Relaxed structures: Cmcm NbB(010) on I4/mcm Nb5Si3(100)

10 cells of NbB(010) on 2 of Nb5Si3(100), with [10-3] along [010]; the film is strained by +0.3% and −3.0% in the plane and +0.9% along its normal. The learned potential PET-MAD placed the film on the substrate, for up to three pairs of terminations. DFT then relaxed up to 6 Å on each side of the interface, with the rest of the substrate held and the rest of the film rigid, and the same atoms of each slab alone.

The interface (60 B, 120 Nb and 36 Si atoms), relaxed in r2SCAN+rVV10:
216
Lattice="0 10.0308 0 -10.103 0 0 0 0 40.32" pbc="T T F"
Si -5.054 1.534 6.63
Si -0.003 1.534 6.63
Si -7.581 8.493 6.627
Si -2.529 8.493 6.627
Nb -5.051 4.095 7.234
Nb 0 4.095 7.234
Nb -7.582 5.937 7.231
Nb -2.531 5.937 7.231
Nb -7.577 0.841 7.657
Nb -2.526 0.841 7.657
Nb -10.1 9.186 7.661
Nb -5.048 9.186 7.661
Si -7.577 3.43 8.197
Si -2.526 3.43 8.197
Si -5.057 6.596 8.194
Si -0.005 6.596 8.194
Nb -10.099 2.236 9.168
Nb -5.047 2.236 9.168
Nb -7.58 7.793 9.167
Nb -2.528 7.793 9.167
Si -8.839 0 9.845
Si -6.314 -0.001 9.844
Si -3.788 0 9.845
Si -1.263 -0.001 9.844
Nb -8.841 5.017 9.905
Nb -6.316 5.015 9.908
Nb -3.789 5.017 9.905
Nb -1.264 5.015 9.908
Nb -7.574 2.214 10.658
Nb -2.522 2.214 10.658
Nb -5.053 7.817 10.655
Nb -0.001 7.817 10.655
Si -10.1 3.367 11.545
Si -5.049 3.367 11.545
Si -7.579 6.663 11.546
Si -2.528 6.663 11.546
Nb -5.051 0.765 12.071
Nb 0 0.765 12.071
Nb -7.577 9.265 12.071
Nb -2.526 9.265 12.071
Nb -7.577 4.25 12.693
Nb -2.526 4.25 12.693
Nb -5.051 5.781 12.693
Nb 0 5.781 12.693
Si -7.577 1.65 13.239
Si -2.526 1.65 13.239
Si -5.051 8.381 13.239
Si 0 8.381 13.239
Nb -5.051 2.819 14.124
Nb 0 2.819 14.124
Nb -7.577 7.212 14.124
Nb -2.526 7.212 14.124
Nb -8.84 0 14.889
Nb -6.314 0 14.889
Nb -3.789 0 14.889
Nb -1.263 0 14.889
Si -8.84 5.015 14.889
Si -6.314 5.015 14.889
Si -3.789 5.015 14.889
Si -1.263 5.015 14.889
Nb -2.524 2.817 15.638
Nb -5.053 7.213 15.638
Nb -7.584 2.817 15.669
Nb -10.096 7.213 15.669
Si -5.05 1.662 16.522
Si -2.528 8.367 16.521
Si -0.006 1.625 16.576
Si -7.572 8.405 16.575
Nb -10.09 4.218 17.091
Nb -5.057 4.273 17.083
Nb -7.59 5.811 17.092
Nb -2.521 5.756 17.082
Nb -2.518 0.741 17.688
Nb -5.061 9.287 17.688
Nb -7.584 0.772 17.796
Nb -10.098 9.258 17.797
Si -2.474 3.322 18.181
Si -5.103 6.706 18.182
Si -7.59 3.431 18.255
Si -10.091 6.599 18.253
Nb -5.009 2.163 19.084
Nb -2.571 7.865 19.083
Nb -10.004 2.221 19.189
Nb -7.678 7.808 19.188
Nb -3.788 5.013 19.748
Si -3.79 10.028 19.904
Si -1.237 0.095 19.972
Nb -1.285 4.823 19.969
Nb -8.84 5.016 19.953
Nb -6.291 5.205 19.973
Si -6.343 9.932 19.97
Si -8.842 10.028 20.171
Nb -2.732 2.138 20.524
Nb -4.85 7.889 20.526
Nb -7.107 2.377 20.6
Nb -0.477 7.648 20.6
Nb -5.282 0.518 22.29
Nb -4.362 3.568 22.314
Nb -3.225 6.452 22.315
Nb -2.303 9.503 22.29
Nb -1.089 2.602 22.435
Nb -6.497 7.417 22.434
Nb -8.436 1.424 22.498
Nb -9.252 8.596 22.497
Nb -7.428 4.513 22.551
Nb -0.159 5.505 22.55
B -3.252 1.54 23.123
B -4.335 8.48 23.123
B -6.362 2.476 23.191
B -1.224 7.543 23.191
B -0.28 0.504 23.34
B -2.245 4.522 23.297
B -5.342 5.497 23.296
B -7.306 9.515 23.34
B -9.33 3.508 23.444
B -8.36 6.512 23.443
B -2.767 3.028 24.142
B -4.82 6.992 24.142
B -3.793 10.025 24.103
B -6.809 0.983 24.208
B -5.823 3.997 24.204
B -1.763 6.023 24.203
B -0.777 9.036 24.207
B -9.864 2.01 24.336
B -7.826 8.009 24.335
B -8.845 5.01 24.398
Nb -4.782 2.002 24.934
Nb -2.804 8.017 24.933
Nb -1.799 1.011 24.994
Nb -3.793 5.01 25.002
Nb -5.787 9.008 24.993
Nb -7.809 2.978 25.069
Nb -0.775 4.021 25.08
Nb -6.811 5.998 25.079
Nb -9.881 7.042 25.069
Nb -8.845 10.025 25.065
Nb -6.811 0.991 26.872
Nb -9.864 1.997 26.892
Nb -2.792 3.003 26.868
Nb -5.806 4 26.874
Nb -8.845 5.01 26.902
Nb -1.78 6.019 26.874
Nb -4.794 7.016 26.868
Nb -7.826 8.022 26.891
Nb -0.775 9.028 26.872
Nb -3.793 10.025 26.854
B -1.772 0.997 27.644
B -4.803 2 27.644
B -7.834 3.003 27.644
B -0.762 4.006 27.644
B -3.793 5.009 27.644
B -6.824 6.012 27.644
B -9.855 7.015 27.644
B -2.783 8.018 27.644
B -5.814 9.022 27.644
B -8.845 10.025 27.644
B -5.309 0.497 28.665
B -8.339 1.5 28.665
B -1.267 2.503 28.665
B -4.298 3.506 28.665
B -7.329 4.509 28.665
B -0.257 5.512 28.665
B -3.288 6.515 28.665
B -6.319 7.518 28.665
B -9.35 8.521 28.665
B -2.278 9.524 28.665
Nb -0.257 0.496 29.434
Nb -3.288 1.499 29.434
Nb -6.319 2.502 29.434
Nb -9.35 3.506 29.434
Nb -2.278 4.508 29.434
Nb -5.309 5.512 29.434
Nb -8.339 6.515 29.434
Nb -1.267 7.518 29.434
Nb -4.298 8.521 29.434
Nb -7.329 9.524 29.434
Nb -5.308 0.493 31.257
Nb -8.339 1.496 31.257
Nb -1.267 2.499 31.257
Nb -4.298 3.503 31.257
Nb -7.329 4.506 31.257
Nb -0.257 5.509 31.257
Nb -3.287 6.512 31.257
Nb -6.318 7.515 31.257
Nb -9.349 8.518 31.257
Nb -2.277 9.521 31.257
B -0.257 0.494 32.029
B -3.288 1.497 32.029
B -6.319 2.5 32.029
B -9.349 3.503 32.029
B -2.277 4.506 32.029
B -5.308 5.509 32.029
B -8.339 6.513 32.029
B -1.267 7.516 32.029
B -4.298 8.519 32.029
B -7.329 9.522 32.029
B -6.824 0.993 33.015
B -9.855 1.996 33.015
B -2.783 2.999 33.015
B -5.814 4.002 33.015
B -8.845 5.005 33.015
B -1.773 6.008 33.015
B -4.804 7.011 33.015
B -7.835 8.014 33.015
B -0.763 9.017 33.015
B -3.794 10.02 33.015
Nb -1.773 0.992 33.774
Nb -4.803 1.995 33.774
Nb -7.834 2.998 33.774
Nb -0.762 4.001 33.774
Nb -3.793 5.004 33.774
Nb -6.824 6.007 33.774
Nb -9.855 7.011 33.774
Nb -2.783 8.014 33.774
Nb -5.814 9.017 33.774
Nb -8.845 10.02 33.774

The strained slab of Cmcm NbB(010) alone (60 B and 60 Nb atoms), relaxed in r2SCAN+rVV10:
120
Lattice="0 10.0308 0 -10.103 0 0 0 0 25.6" pbc="T T F"
Nb -5.308 0.492 7.125
Nb -8.34 1.496 7.126
Nb -1.267 2.498 7.126
Nb -4.298 3.501 7.125
Nb -7.329 4.504 7.125
Nb -0.256 5.508 7.125
Nb -3.289 6.511 7.126
Nb -6.318 7.513 7.126
Nb -9.35 8.516 7.125
Nb -2.278 9.52 7.125
B -0.257 0.492 7.914
B -3.288 1.495 7.914
B -6.319 2.498 7.914
B -9.35 3.501 7.914
B -2.277 4.504 7.913
B -5.308 5.507 7.914
B -8.339 6.511 7.914
B -1.267 7.514 7.914
B -4.298 8.517 7.914
B -7.329 9.52 7.913
B -6.824 0.994 8.856
B -9.855 1.997 8.857
B -2.783 3 8.856
B -5.814 4.003 8.856
B -8.844 5.006 8.857
B -1.772 6.009 8.856
B -4.803 7.012 8.857
B -7.834 8.015 8.856
B -0.762 9.018 8.856
B -3.793 10.021 8.857
Nb -1.772 0.994 9.666
Nb -4.803 1.997 9.666
Nb -7.834 3 9.666
Nb -0.762 4.003 9.666
Nb -3.793 5.006 9.666
Nb -6.824 6.009 9.666
Nb -9.855 7.012 9.666
Nb -2.783 8.015 9.666
Nb -5.814 9.018 9.666
Nb -8.844 10.021 9.666
Nb -6.824 0.994 11.532
Nb -9.855 1.997 11.532
Nb -2.783 3 11.532
Nb -5.814 4.003 11.532
Nb -8.844 5.006 11.532
Nb -1.772 6.009 11.532
Nb -4.803 7.012 11.532
Nb -7.834 8.015 11.532
Nb -0.762 9.018 11.532
Nb -3.793 10.022 11.532
B -1.772 0.994 12.29
B -4.803 1.997 12.29
B -7.834 3 12.29
B -0.762 4.003 12.29
B -3.793 5.006 12.29
B -6.824 6.009 12.29
B -9.854 7.012 12.29
B -2.782 8.015 12.29
B -5.813 9.018 12.29
B -8.844 10.021 12.29
B -5.308 0.493 13.311
B -8.339 1.496 13.311
B -1.267 2.499 13.311
B -4.298 3.503 13.311
B -7.329 4.506 13.311
B -0.257 5.509 13.311
B -3.288 6.512 13.311
B -6.319 7.515 13.311
B -9.35 8.518 13.311
B -2.277 9.521 13.311
Nb -0.257 0.493 14.081
Nb -3.288 1.496 14.081
Nb -6.319 2.499 14.081
Nb -9.35 3.502 14.081
Nb -2.277 4.505 14.081
Nb -5.308 5.508 14.081
Nb -8.339 6.511 14.081
Nb -1.267 7.514 14.081
Nb -4.298 8.518 14.081
Nb -7.329 9.521 14.081
Nb -5.308 0.49 15.903
Nb -8.339 1.493 15.903
Nb -1.266 2.496 15.903
Nb -4.297 3.499 15.903
Nb -7.328 4.502 15.903
Nb -0.256 5.505 15.903
Nb -3.287 6.508 15.903
Nb -6.318 7.511 15.903
Nb -9.349 8.514 15.903
Nb -2.277 9.518 15.903
B -0.256 0.491 16.675
B -3.287 1.494 16.675
B -6.318 2.497 16.675
B -9.349 3.5 16.675
B -2.277 4.503 16.675
B -5.308 5.506 16.675
B -8.339 6.509 16.675
B -1.267 7.512 16.675
B -4.298 8.515 16.675
B -7.329 9.518 16.675
B -6.824 0.989 17.661
B -9.855 1.992 17.661
B -2.783 2.995 17.661
B -5.814 3.998 17.661
B -8.845 5.001 17.661
B -1.773 6.005 17.661
B -4.804 7.008 17.661
B -7.835 8.011 17.661
B -0.762 9.014 17.661
B -3.793 10.017 17.661
Nb -1.772 0.989 18.421
Nb -4.803 1.992 18.421
Nb -7.834 2.995 18.421
Nb -0.762 3.998 18.421
Nb -3.793 5.001 18.421
Nb -6.824 6.004 18.421
Nb -9.855 7.007 18.421
Nb -2.783 8.01 18.421
Nb -5.814 9.013 18.421
Nb -8.844 10.016 18.421

The interface (60 B, 120 Nb and 36 Si atoms), relaxed in r2SCAN+rVV10:
216
Lattice="0 10.0308 0 -10.103 0 0 0 0 40.32" pbc="T T F"
Nb -7.581 0.714 6.617
Nb -2.53 0.714 6.617
Nb -5.052 9.311 6.614
Nb 0 9.311 6.614
Si -7.581 3.23 7.058
Si -2.53 3.23 7.058
Si -5.058 6.802 7.058
Si -0.007 6.802 7.058
Nb -10.101 2.168 7.828
Nb -5.049 2.168 7.828
Nb -7.58 7.868 7.825
Nb -2.528 7.868 7.825
Nb -8.84 5.018 8.596
Nb -6.314 5.014 8.6
Nb -3.789 5.018 8.596
Nb -1.262 5.014 8.6
Si -8.84 0.001 8.707
Si -6.314 0 8.706
Si -3.788 0.001 8.707
Si -1.262 0 8.706
Nb -7.574 2.169 9.484
Nb -2.523 2.169 9.484
Nb -5.052 7.864 9.484
Nb 0 7.864 9.484
Si -10.1 3.369 10.265
Si -5.048 3.369 10.265
Si -7.578 6.664 10.263
Si -2.526 6.664 10.263
Nb -10.102 0.781 10.86
Nb -5.05 0.781 10.86
Nb -7.575 9.252 10.859
Nb -2.523 9.252 10.859
Nb -7.577 4.253 11.451
Nb -2.525 4.253 11.451
Nb -5.051 5.782 11.453
Nb 0 5.782 11.453
Si -7.577 1.65 12.01
Si -2.526 1.65 12.01
Si -5.051 8.381 12.01
Si 0 8.381 12.01
Nb -5.051 2.819 12.895
Nb 0 2.819 12.895
Nb -7.577 7.212 12.895
Nb -2.526 7.212 12.895
Nb -8.84 0 13.66
Nb -6.314 0 13.66
Nb -3.789 0 13.66
Nb -1.263 0 13.66
Si -8.84 5.015 13.66
Si -6.314 5.015 13.66
Si -3.789 5.015 13.66
Si -1.263 5.015 13.66
Nb -7.577 2.819 14.426
Nb -2.526 2.819 14.426
Nb -5.051 7.212 14.426
Nb 0 7.212 14.426
Si -5.051 1.65 15.311
Si 0 1.65 15.311
Si -7.577 8.381 15.311
Si -2.526 8.381 15.311
Nb -0.013 4.232 15.864
Nb -5.042 4.271 15.876
Nb -7.587 5.761 15.875
Nb -2.513 5.799 15.864
Nb -7.592 0.778 16.44
Nb -2.516 0.817 16.444
Nb -0.009 9.213 16.444
Nb -5.038 9.253 16.439
Si -7.534 3.362 17.063
Si -2.535 3.437 17.074
Si -10.095 6.593 17.075
Si -5.094 6.671 17.062
Nb -10.085 2.096 17.867
Nb -5.055 2.338 17.909
Nb -7.576 7.691 17.91
Nb -2.544 7.935 17.867
Si -6.315 10.029 18.525
Si -1.263 0 18.625
Si -3.859 0.165 18.573
Si -8.771 9.865 18.574
Nb -8.893 4.827 18.764
Nb -6.316 5.02 18.81
Nb -1.264 5.014 18.825
Nb -3.738 5.205 18.762
Nb -7.698 2.035 19.437
Nb -4.929 7.995 19.438
Nb -2.528 2.356 19.557
Nb -10.101 7.674 19.558
Si -0.041 2.963 20.313
Si -2.483 7.066 20.311
Nb -5.446 1.227 20.643
Si -4.729 3.748 20.552
Si -7.91 6.264 20.575
Nb -7.185 8.794 20.643
Nb -9.911 0.124 20.785
Nb -2.721 9.912 20.785
Nb -6.788 3.527 22.359
Nb -9.832 4.59 22.35
Nb -2.808 5.448 22.351
Nb -5.847 6.513 22.364
Nb -7.83 0.625 22.54
Nb -3.713 2.429 22.532
Nb -8.924 7.61 22.533
Nb -4.806 9.412 22.543
Nb -0.802 1.648 22.551
Nb -1.732 8.388 22.552
B -2.762 0.432 23.315
B -5.771 1.502 23.267
B -8.831 2.587 23.35
B -4.798 4.496 23.295
B -7.839 5.542 23.293
B -6.865 8.535 23.269
B -9.874 9.606 23.314
B -1.769 3.561 23.366
B -0.766 6.476 23.367
B -3.805 7.451 23.352
B -5.301 3.008 24.217
B -8.334 4.05 24.218
B -4.303 5.987 24.221
B -7.335 7.029 24.218
B -6.318 0.003 24.281
B -9.357 1.056 24.328
B -1.267 5.019 24.261
B -3.279 8.981 24.33
B -2.271 2.009 24.368
B -0.263 8.029 24.369
Nb -6.319 5.018 25.034
Nb -1.267 0.004 25.096
Nb -4.299 0.987 25.072
Nb -7.306 2.046 25.07
Nb -0.246 3.059 25.09
Nb -3.295 4.017 25.068
Nb -9.341 6.02 25.068
Nb -2.288 6.979 25.091
Nb -5.33 7.992 25.071
Nb -8.338 9.052 25.072
Nb -6.318 0.004 26.915
Nb -9.348 1.017 26.922
Nb -2.278 2.009 26.924
Nb -5.307 3.012 26.916
Nb -8.335 4.02 26.921
Nb -1.267 5.019 26.931
Nb -4.302 6.017 26.922
Nb -7.33 7.025 26.916
Nb -0.255 8.029 26.924
Nb -3.288 9.021 26.922
B -1.267 0.003 27.689
B -4.298 1.006 27.689
B -7.329 2.009 27.689
B -0.256 3.012 27.689
B -3.287 4.015 27.689
B -6.318 5.018 27.689
B -9.349 6.022 27.689
B -2.277 7.025 27.689
B -5.308 8.028 27.689
B -8.339 9.031 27.689
B -7.834 0.506 28.71
B -0.762 1.509 28.71
B -3.793 2.512 28.71
B -6.824 3.515 28.71
B -9.854 4.518 28.71
B -2.782 5.521 28.71
B -5.813 6.524 28.71
B -8.844 7.527 28.71
B -1.772 8.53 28.71
B -4.803 9.534 28.71
Nb -2.782 0.505 29.479
Nb -5.813 1.509 29.479
Nb -8.844 2.512 29.479
Nb -1.772 3.515 29.479
Nb -4.803 4.518 29.479
Nb -7.834 5.521 29.479
Nb -0.762 6.524 29.479
Nb -3.793 7.527 29.479
Nb -6.824 8.53 29.479
Nb -9.854 9.533 29.479
Nb -7.833 0.502 31.301
Nb -0.761 1.506 31.301
Nb -3.792 2.509 31.301
Nb -6.823 3.512 31.301
Nb -9.854 4.515 31.301
Nb -2.782 5.518 31.301
Nb -5.813 6.521 31.301
Nb -8.844 7.524 31.301
Nb -1.771 8.527 31.301
Nb -4.802 9.53 31.301
B -2.782 0.503 32.073
B -5.813 1.506 32.073
B -8.844 2.509 32.073
B -1.772 3.512 32.073
B -4.803 4.516 32.073
B -7.833 5.519 32.073
B -0.761 6.522 32.073
B -3.792 7.525 32.073
B -6.823 8.528 32.073
B -9.854 9.531 32.073
B -9.35 1.002 33.059
B -2.278 2.005 33.059
B -5.309 3.008 33.059
B -8.339 4.011 33.059
B -1.267 5.014 33.059
B -4.298 6.017 33.059
B -7.329 7.02 33.059
B -0.257 8.023 33.059
B -3.288 9.026 33.059
B -6.319 10.029 33.059
Nb -4.298 1.001 33.819
Nb -7.329 2.004 33.819
Nb -0.257 3.007 33.819
Nb -3.288 4.01 33.819
Nb -6.318 5.013 33.819
Nb -9.349 6.017 33.819
Nb -2.277 7.02 33.819
Nb -5.308 8.023 33.819
Nb -8.339 9.026 33.819
Nb -1.267 10.029 33.819

The interface (60 B, 120 Nb and 36 Si atoms), relaxed in r2SCAN+rVV10:
216
Lattice="0 10.0308 0 -10.103 0 0 0 0 40.32" pbc="T T F"
Nb -10.098 2.696 6.757
Nb -5.046 2.696 6.757
Nb -7.572 7.335 6.756
Nb -2.52 7.335 6.756
Si -8.835 5.016 7.182
Si -6.308 5.016 7.183
Si -3.784 5.016 7.182
Si -1.257 5.016 7.183
Nb -6.314 0.007 7.406
Nb -1.262 0.007 7.406
Nb -8.843 10.026 7.407
Nb -3.792 10.026 7.407
Nb -7.57 2.828 8.094
Nb -2.519 2.828 8.094
Nb -10.096 7.205 8.095
Nb -5.045 7.205 8.095
Si -5.051 1.646 9.037
Si 0 1.646 9.037
Si -7.573 8.387 9.036
Si -2.521 8.387 9.036
Nb -10.098 4.263 9.481
Nb -5.046 4.263 9.481
Nb -7.574 5.771 9.479
Nb -2.522 5.771 9.479
Nb -7.578 0.768 10.172
Nb -2.527 0.768 10.172
Nb -5.053 9.267 10.172
Nb -0.001 9.267 10.172
Si -7.578 3.377 10.682
Si -2.527 3.377 10.682
Si -5.053 6.655 10.683
Si -0.002 6.655 10.683
Nb -5.051 2.197 11.58
Nb 0 2.197 11.58
Nb -7.577 7.834 11.58
Nb -2.526 7.834 11.58
Si -8.84 0 12.345
Si -6.314 0 12.345
Si -3.789 0 12.345
Si -1.263 0 12.345
Nb -8.84 5.015 12.345
Nb -6.314 5.015 12.345
Nb -3.789 5.015 12.345
Nb -1.263 5.015 12.345
Nb -7.577 2.197 13.111
Nb -2.526 2.197 13.111
Nb -5.051 7.834 13.111
Nb 0 7.834 13.111
Si -5.051 3.365 13.996
Si 0 3.365 13.996
Si -7.577 6.666 13.996
Si -2.526 6.666 13.996
Nb -5.051 0.765 14.542
Nb 0 0.765 14.542
Nb -7.577 9.265 14.542
Nb -2.526 9.265 14.542
Nb -7.577 4.25 15.164
Nb -2.526 4.25 15.164
Nb -5.051 5.781 15.164
Nb 0 5.781 15.164
Si -7.6 1.649 15.664
Si -2.53 1.633 15.723
Si -10.092 8.379 15.699
Si -5.062 8.39 15.755
Nb -0.017 2.749 16.583
Nb -5.026 2.864 16.584
Nb -2.542 7.182 16.594
Nb -7.559 7.273 16.581
Nb -8.864 0.025 17.343
Si -1.24 4.946 17.297
Si -8.818 5.043 17.297
Nb -3.8 0.014 17.426
Nb -6.323 0.086 17.368
Si -3.806 4.997 17.396
Si -6.291 5.082 17.437
Nb -1.289 9.971 17.375
Nb -7.527 2.873 17.973
Nb -0.029 7.165 18.084
Nb -2.53 2.769 18.156
Nb -5.075 7.221 18.223
Si -5.002 1.821 19.148
Si -2.509 8.263 19.067
Si -0.242 1.459 19.196
Si -7.57 8.634 19.173
Nb -9.955 4.076 19.397
Nb -2.411 5.658 19.443
Nb -7.829 6.111 19.522
Nb -5.032 4.444 19.795
Nb -7.804 1.218 20.045
Nb -5.215 9.382 19.975
Nb -2.617 0.54 20.243
Nb -9.962 9.003 20.266
Si -7.546 3.815 20.395
Si -1.874 3.076 20.747
Si -0.265 6.303 20.716
Si -4.067 7.033 20.781
Nb -0.56 1.071 22.201
Nb -9.618 4.042 22.219
Nb -1.717 8.034 22.205
Nb -3.717 2.06 22.299
Nb -2.693 5.087 22.252
Nb -5.84 5.997 22.296
Nb -7.62 9.948 22.291
Nb -6.622 2.907 22.437
Nb -8.623 7.078 22.365
Nb -4.665 9.039 22.439
B -2.627 0.048 23.068
B -8.681 1.99 23.149
B -1.621 3.057 23.112
B -0.614 6.048 23.11
B -9.733 9.05 23.056
B -4.678 4.04 23.169
B -7.7 5.007 23.248
B -3.7 7.027 23.162
B -5.659 0.989 23.267
B -6.677 8.015 23.254
B -9.204 0.51 24.049
B -2.126 1.544 24.023
B -1.117 4.542 24.026
B -0.139 7.552 24.034
B -8.194 3.503 24.119
B -4.201 5.532 24.082
B -3.124 8.544 24.117
B -5.145 2.509 24.202
B -7.196 6.524 24.195
B -6.178 9.535 24.205
Nb -1.119 9.564 24.846
Nb -4.122 0.52 24.922
Nb -7.199 1.502 24.937
Nb -0.114 2.529 24.872
Nb -3.133 3.546 24.882
Nb -6.179 4.511 24.923
Nb -9.227 5.529 24.895
Nb -2.143 6.533 24.877
Nb -5.16 7.524 24.927
Nb -8.221 8.542 24.915
Nb -2.129 1.522 26.741
Nb -1.129 4.529 26.743
Nb -0.121 7.54 26.738
Nb -3.14 8.541 26.745
Nb -9.218 0.516 26.75
Nb -5.162 2.52 26.762
Nb -8.204 3.522 26.755
Nb -4.15 5.528 26.753
Nb -7.191 6.534 26.761
Nb -6.175 9.54 26.765
B -4.157 0.516 27.517
B -7.188 1.519 27.517
B -0.116 2.522 27.517
B -3.147 3.525 27.517
B -6.177 4.528 27.517
B -9.208 5.531 27.517
B -2.136 6.534 27.517
B -5.167 7.537 27.517
B -8.198 8.54 27.517
B -1.126 9.543 27.517
B -7.693 0.015 28.538
B -0.621 1.018 28.538
B -3.652 2.022 28.538
B -6.683 3.025 28.538
B -9.714 4.028 28.538
B -2.642 5.031 28.538
B -5.672 6.034 28.538
B -8.703 7.037 28.538
B -1.631 8.04 28.538
B -4.662 9.043 28.538
Nb -2.642 0.015 29.308
Nb -5.672 1.018 29.308
Nb -8.703 2.021 29.308
Nb -1.631 3.024 29.308
Nb -4.662 4.027 29.308
Nb -7.693 5.03 29.308
Nb -0.621 6.033 29.308
Nb -3.652 7.036 29.308
Nb -6.683 8.04 29.308
Nb -9.714 9.043 29.308
Nb -7.692 0.012 31.13
Nb -0.62 1.015 31.13
Nb -3.651 2.018 31.13
Nb -6.682 3.021 31.13
Nb -9.713 4.024 31.13
Nb -2.641 5.027 31.13
Nb -5.672 6.03 31.13
Nb -8.703 7.034 31.13
Nb -1.631 8.037 31.13
Nb -4.662 9.04 31.13
B -2.641 0.013 31.902
B -5.672 1.016 31.902
B -8.703 2.019 31.902
B -1.631 3.022 31.902
B -4.662 4.025 31.902
B -7.693 5.028 31.902
B -0.621 6.031 31.902
B -3.651 7.034 31.902
B -6.682 8.037 31.902
B -9.713 9.04 31.902
B -9.209 0.511 32.888
B -2.137 1.514 32.888
B -5.168 2.517 32.888
B -8.199 3.52 32.888
B -1.127 4.524 32.888
B -4.157 5.527 32.888
B -7.188 6.53 32.888
B -0.116 7.533 32.888
B -3.147 8.536 32.888
B -6.178 9.539 32.888
Nb -4.157 0.511 33.647
Nb -7.188 1.514 33.647
Nb -0.116 2.517 33.647
Nb -3.147 3.52 33.647
Nb -6.178 4.523 33.647
Nb -9.209 5.526 33.647
Nb -2.136 6.529 33.647
Nb -5.167 7.532 33.647
Nb -8.198 8.535 33.647
Nb -1.126 9.538 33.647
